Relaxed point defects in HoPr3O6 (Ia-3)

Each is one defect in a periodic cell, named by the atoms that it adds and removes. Nearby atoms may have rearranged, and its site needn't be the most stable one. Unless it was free, the lattice is the bulk crystal's, which may come from another functional.

Ca in place of one Pr atom (CaHo8O48Pr23, charge +1), loosely relaxed in r2SCAN:
80
Lattice="0 0 -11.0804 0 11.0804 0 11.0804 0 0" pbc="T T T"
Pr 8.324 0.375 -11.062
Pr 8.278 5.884 -11.077
Pr 5.575 2.788 -10.75
Pr 10.976 8.299 -10.759
O 3.888 1.395 -9.879
O 7.25 4.174 -9.805
O 1.699 7.07 -9.793
O 9.381 9.703 -9.819
O 9.769 1.777 -9.724
O 1.275 3.866 -9.734
O 6.786 7.253 -9.709
O 4.206 9.358 -9.689
O 6.902 1.263 -9.353
O 4.144 4.279 -9.379
O 9.7 6.78 -9.379
O 1.606 10.469 -8.755
Ho 2.827 2.789 -8.433
Ca 10.467 0.001 -8.309
Ho 8.311 2.759 -8.326
Pr 0.357 5.54 -8.31
Pr 5.898 5.541 -8.313
Ho 8.314 8.319 -8.289
Pr 5.161 11.079 -8.305
Ho 2.827 8.287 -8.189
O 1.606 0.616 -7.858
O 6.903 9.814 -7.264
O 9.699 4.301 -7.244
O 4.143 6.798 -7.24
O 4.206 1.722 -6.929
O 6.785 3.832 -6.91
O 1.276 7.21 -6.886
O 9.77 9.303 -6.891
O 9.382 1.379 -6.795
O 1.704 4.01 -6.831
O 7.249 6.903 -6.814
O 3.886 9.679 -6.74
Pr 10.978 2.789 -5.862
Pr 5.574 8.29 -5.867
Pr 8.322 10.707 -5.556
Pr 2.802 0.3 -5.514
Pr 8.285 5.195 -5.541
Pr 2.75 5.854 -5.512
Pr 5.537 2.757 -5.194
Pr 11.059 8.306 -5.185
O 7.257 1.372 -4.282
O 1.256 1.668 -4.264
O 3.828 4.148 -4.272
O 9.353 6.912 -4.256
O 9.825 3.817 -4.189
O 4.245 7.239 -4.161
O 6.815 9.353 -4.154
O 1.725 9.688 -4.246
O 4.154 1.233 -3.837
O 6.906 4.269 -3.823
O 1.373 6.793 -3.803
O 9.711 9.812 -3.811
Pr 0.354 0.002 -2.77
Pr 5.918 0 -2.773
Ho 2.767 2.782 -2.777
Ho 8.294 2.76 -2.767
Pr 5.18 5.539 -2.765
Pr 10.706 5.539 -2.77
Ho 2.769 8.299 -2.762
Ho 8.295 8.322 -2.769
O 9.708 1.268 -1.728
O 1.371 4.285 -1.732
O 6.905 6.813 -1.716
O 4.154 9.849 -1.702
O 6.813 1.725 -1.385
O 4.243 3.836 -1.374
O 1.726 1.39 -1.294
O 9.354 4.167 -1.277
O 3.827 6.934 -1.263
O 9.825 7.259 -1.347
O 1.253 9.416 -1.278
O 7.256 9.712 -1.258
Pr 11.058 2.766 -0.352
Pr 5.537 8.325 -0.345
Pr 2.753 5.225 -0.025
Pr 2.798 10.778 -0.024

Ca in place of one Pr atom (CaHo8O48Pr23, charge +3), loosely relaxed in r2SCAN:
80
Lattice="0 0 -11.0804 0 11.0804 0 11.0804 0 0" pbc="T T T"
Pr 8.32 0.371 -11.071
Pr 8.281 5.875 -11.079
Pr 5.577 2.788 -10.761
Pr 10.974 8.29 -10.772
O 3.888 1.401 -9.875
O 7.246 4.173 -9.802
O 1.692 7.064 -9.791
O 9.386 9.705 -9.81
O 9.781 1.769 -9.712
O 1.276 3.865 -9.736
O 6.784 7.262 -9.707
O 4.174 9.363 -9.691
O 6.909 1.263 -9.355
O 4.146 4.29 -9.389
O 9.692 6.779 -9.382
O 1.638 10.509 -8.729
Ho 2.845 2.816 -8.441
Ho 8.299 2.774 -8.317
Pr 0.344 5.541 -8.31
Pr 5.896 5.537 -8.311
Ho 8.305 8.308 -8.298
Pr 5.16 11.078 -8.308
Ca 10.436 11.079 -8.304
Ho 2.837 8.258 -8.179
O 1.632 0.602 -7.875
O 6.907 9.814 -7.262
O 9.691 4.297 -7.243
O 4.143 6.791 -7.231
O 4.181 1.715 -6.928
O 6.782 3.822 -6.913
O 1.274 7.208 -6.887
O 9.781 9.311 -6.901
O 9.385 1.374 -6.803
O 1.697 4.016 -6.837
O 7.25 6.905 -6.82
O 3.884 9.673 -6.745
Pr 10.978 2.792 -5.853
Pr 5.577 8.29 -5.86
Pr 2.82 0.285 -5.479
Pr 8.283 5.199 -5.539
Pr 2.75 5.845 -5.511
Pr 8.317 10.711 -5.549
Pr 5.531 2.759 -5.196
Pr 11.064 8.307 -5.185
O 7.258 1.372 -4.287
O 1.259 1.659 -4.27
O 3.825 4.145 -4.269
O 9.354 6.914 -4.258
O 9.82 3.821 -4.189
O 4.241 7.24 -4.158
O 6.819 9.356 -4.15
O 1.723 9.683 -4.236
O 4.164 1.234 -3.829
O 6.901 4.262 -3.829
O 1.368 6.796 -3.804
O 9.71 9.809 -3.815
Pr 0.348 0.002 -2.769
Pr 5.925 0 -2.771
Ho 2.765 2.785 -2.777
Ho 8.297 2.767 -2.768
Pr 5.183 5.537 -2.767
Pr 10.703 5.537 -2.769
Ho 2.763 8.297 -2.758
Ho 8.301 8.312 -2.77
O 9.707 1.272 -1.721
O 1.365 4.282 -1.727
O 6.899 6.82 -1.709
O 4.165 9.85 -1.709
O 6.82 1.718 -1.387
O 4.241 3.837 -1.378
O 9.819 7.253 -1.351
O 1.721 1.398 -1.302
O 9.353 4.162 -1.277
O 3.827 6.936 -1.267
O 1.257 9.422 -1.274
O 7.264 9.708 -1.251
Pr 11.062 2.771 -0.355
Pr 5.534 8.324 -0.342
Pr 2.819 10.793 -0.06
Pr 2.753 5.239 -0.024

Ca in place of one Pr atom (CaHo8O48Pr23, charge +2, atomic moments summing to 0.9 μB), loosely relaxed in r2SCAN:
80
Lattice="0 0 -11.0804 0 11.0804 0 11.0804 0 0" pbc="T T T"
Pr 8.326 0.375 -11.068
Pr 8.278 5.88 -11.076
Pr 5.575 2.788 -10.757
Pr 10.976 8.285 -10.771
O 3.877 1.402 -9.874
O 7.249 4.172 -9.806
O 1.692 7.064 -9.79
O 9.394 9.706 -9.815
O 9.786 1.766 -9.715
O 1.274 3.868 -9.738
O 6.782 7.267 -9.705
O 4.157 9.37 -9.689
O 6.905 1.264 -9.353
O 4.15 4.297 -9.385
O 9.692 6.781 -9.381
O 1.637 10.477 -8.723
Ho 2.845 2.84 -8.448
Pr 5.164 -0.001 -8.306
Ho 8.302 2.772 -8.318
Pr 0.344 5.539 -8.312
Pr 5.91 5.54 -8.31
Ho 8.307 8.311 -8.295
Ca 10.419 11.079 -8.308
Ho 2.839 8.236 -8.17
O 1.641 0.58 -7.894
O 6.904 9.815 -7.262
O 9.691 4.299 -7.239
O 4.149 6.781 -7.231
O 4.161 1.71 -6.93
O 6.782 3.818 -6.916
O 1.274 7.206 -6.884
O 9.787 9.314 -6.901
O 9.396 1.377 -6.801
O 1.695 4.014 -6.834
O 7.25 6.908 -6.817
O 3.878 9.673 -6.745
Pr 5.575 8.288 -5.859
Pr 10.978 2.802 -5.848
Pr 8.324 10.707 -5.552
Pr 2.823 0.283 -5.454
Pr 8.278 5.201 -5.54
Pr 2.749 5.845 -5.502
Pr 5.535 2.763 -5.195
Pr 11.061 8.301 -5.177
O 7.259 1.372 -4.292
O 1.259 1.66 -4.269
O 3.827 4.143 -4.272
O 9.348 6.912 -4.256
O 9.82 3.823 -4.186
O 4.242 7.236 -4.16
O 6.818 9.355 -4.153
O 1.722 9.68 -4.234
O 4.168 1.235 -3.825
O 6.9 4.263 -3.829
O 1.37 6.791 -3.802
O 9.709 9.808 -3.815
Pr 0.342 0.001 -2.771
Pr 5.935 0.003 -2.772
Ho 2.765 2.792 -2.776
Ho 8.296 2.765 -2.767
Pr 5.18 5.539 -2.767
Pr 10.705 5.54 -2.768
Ho 2.761 8.287 -2.763
Ho 8.3 8.316 -2.772
O 9.707 1.273 -1.725
O 1.369 4.286 -1.734
O 6.898 6.821 -1.707
O 4.168 9.85 -1.716
O 6.819 1.726 -1.383
O 4.242 3.839 -1.374
O 9.821 7.256 -1.351
O 1.721 1.398 -1.306
O 9.348 4.167 -1.279
O 3.828 6.939 -1.26
O 1.258 9.423 -1.273
O 7.263 9.713 -1.249
Pr 11.061 2.775 -0.363
Pr 5.539 8.321 -0.346
Pr 2.822 10.794 -0.086
Pr 2.749 5.233 -0.035

Ca in place of one Pr atom (CaHo16O96Pr47, charge -1), relaxed in r2SCAN:
160
Lattice="-11.0804 -11.0804 0 -11.0804 0 -11.0804 0 -11.0804 -11.0804" pbc="T T T"
O -12.798 -12.453 -20.895
O -15.354 -14.9 -20.787
O -18 -17.887 -20.443
Ho -19.392 -19.391 -19.391
Pr -16.259 -16.625 -19.388
Ho -13.85 -13.853 -19.393
Pr -11.445 -11.08 -19.39
O -17.992 -15.354 -18.334
O -15.243 -12.348 -18.34
O -9.71 -9.815 -18.339
O -17.892 -20.443 -17.993
O -15.359 -18.33 -17.99
O -12.346 -12.798 -17.996
O -20.444 -17.999 -17.886
O -14.898 -15.246 -17.889
O -12.798 -9.708 -17.887
Pr -16.621 -13.852 -16.986
Pr -11.082 -8.309 -16.984
Pr -13.844 -16.991 -16.626
Pr -19.388 -16.259 -16.622
Pr -13.851 -11.446 -16.62
Pr -8.312 -10.717 -16.621
Pr -16.615 -19.391 -16.26
Pr -11.08 -13.849 -16.257
O -14.906 -20.786 -15.351
O -18.335 -17.996 -15.352
O -12.797 -15.245 -15.356
O -9.362 -12.455 -15.354
O -14.9 -9.708 -15.355
O -12.348 -18.343 -15.251
O -9.811 -9.359 -15.251
O -17.884 -14.904 -15.247
O -15.353 -12.794 -15.248
O -12.345 -7.259 -15.249
O -15.245 -17.887 -14.902
O -20.778 -15.361 -14.9
O -9.71 -15.354 -14.903
O -12.453 -12.347 -14.908
O -6.915 -9.818 -14.906
Ho -13.849 -19.394 -13.856
Pr -11.45 -16.621 -13.851
Ho -19.391 -13.849 -13.856
Pr -5.174 -11.086 -13.859
Pr -11.437 -5.541 -13.851
Pr -16.981 -16.621 -13.85
Ho -13.849 -13.847 -13.845
Ho -8.317 -13.849 -13.842
Pr -16.255 -11.075 -13.843
Pr -10.716 -11.076 -13.849
Ho -13.848 -8.313 -13.844
Ho -8.311 -8.313 -13.846
O -12.454 -20.895 -12.794
O -9.711 -17.888 -12.798
O -15.245 -15.354 -12.799
O -17.996 -12.343 -12.796
O -6.917 -12.349 -12.795
O -12.451 -9.816 -12.805
O -9.698 -6.801 -12.801
O -12.348 -14.899 -12.451
O -20.892 -12.801 -12.451
O -9.823 -12.794 -12.455
O -15.353 -9.358 -12.453
O -4.272 -9.367 -12.453
O -6.804 -7.258 -12.454
O -12.345 -3.823 -12.453
O -14.907 -12.454 -12.351
O -12.801 -6.909 -12.351
O -12.798 -17.998 -12.345
O -18.335 -15.246 -12.35
O -7.258 -15.247 -12.344
O -3.821 -12.452 -12.348
O -9.361 -9.706 -12.349
Pr -11.08 -19.393 -11.444
Pr -16.615 -13.851 -11.442
Pr -5.543 -13.845 -11.442
Pr -11.088 -8.317 -11.426
Pr -8.314 -16.981 -11.078
Pr -13.844 -16.251 -11.075
Pr -19.393 -11.444 -11.081
Pr -8.333 -11.443 -11.054
Pr -2.77 -10.716 -11.081
Pr -8.308 -5.903 -11.079
Pr -13.857 -5.178 -11.084
Pr -13.825 -10.719 -11.038
Pr -11.095 -13.807 -10.676
Pr -16.62 -8.309 -10.721
Pr -5.541 -8.309 -10.715
Pr -11.082 -2.772 -10.717
O -9.365 -15.251 -9.808
O -12.824 -12.455 -9.8
O -18.346 -9.706 -9.815
O -7.247 -9.708 -9.812
O -14.918 -6.905 -9.824
O -3.818 -6.915 -9.812
O -9.363 -4.161 -9.816
O -9.816 -18.341 -9.708
O -15.359 -14.911 -9.713
O -17.893 -12.799 -9.709
O -6.803 -12.798 -9.704
O -1.266 -9.363 -9.705
O -12.365 -9.319 -9.728
O -9.808 -7.24 -9.712
O -12.453 -15.36 -9.357
O -9.707 -12.348 -9.355
O -15.269 -9.812 -9.363
O -4.162 -9.813 -9.361
O -6.911 -6.808 -9.369
O -12.456 -4.273 -9.367
O -9.71 -1.265 -9.362
Pr -10.718 -16.617 -8.31
Ho -13.827 -13.822 -8.3
Ho -8.335 -13.83 -8.312
Pr -16.989 -11.081 -8.311
Ca -11.454 -11.081 -8.311
Pr -5.901 -11.081 -8.311
Ho -13.827 -8.34 -8.322
Ho -8.335 -8.332 -8.309
Ho -2.77 -8.308 -8.309
Pr -10.718 -5.544 -8.311
Pr -5.179 -5.537 -8.315
Ho -8.312 -2.771 -8.311
O -15.27 -12.349 -7.258
O -9.707 -9.813 -7.266
O -12.453 -6.802 -7.265
O -1.377 -6.808 -7.255
O -6.92 -4.275 -7.259
O -9.808 -14.92 -6.91
O -12.365 -12.843 -6.893
O -6.803 -9.364 -6.917
O -4.274 -7.261 -6.915
O -9.816 -3.82 -6.913
O -7.248 -12.455 -6.808
O -12.823 -9.706 -6.822
O -9.366 -6.909 -6.814
O -3.838 -4.176 -6.797
O -7.267 -1.376 -6.805
Pr -11.095 -8.354 -5.945
Pr -5.54 -2.773 -5.9
Pr -13.825 -11.443 -5.583
Pr -8.333 -10.718 -5.567
Pr -2.777 -5.902 -5.537
Pr -8.314 -5.181 -5.543
Pr -11.088 -13.844 -5.195
Pr -5.543 -8.316 -5.179
O -9.361 -12.455 -4.272
O -7.258 -6.915 -4.277
O -1.719 -4.173 -4.269
O -9.822 -9.367 -4.167
O -6.813 -3.826 -4.162
O -4.273 -1.722 -4.168
O -12.451 -12.345 -3.817
O -6.917 -9.812 -3.826
O -4.17 -6.809 -3.82
Pr -10.716 -11.085 -2.773
Ho -8.317 -8.313 -2.779
Pr -5.906 -5.54 -2.77
Ho -2.767 -2.768 -2.777
O -4.171 -4.272 -1.72
O -6.813 -7.256 -1.378
O -9.362 -9.706 -1.267
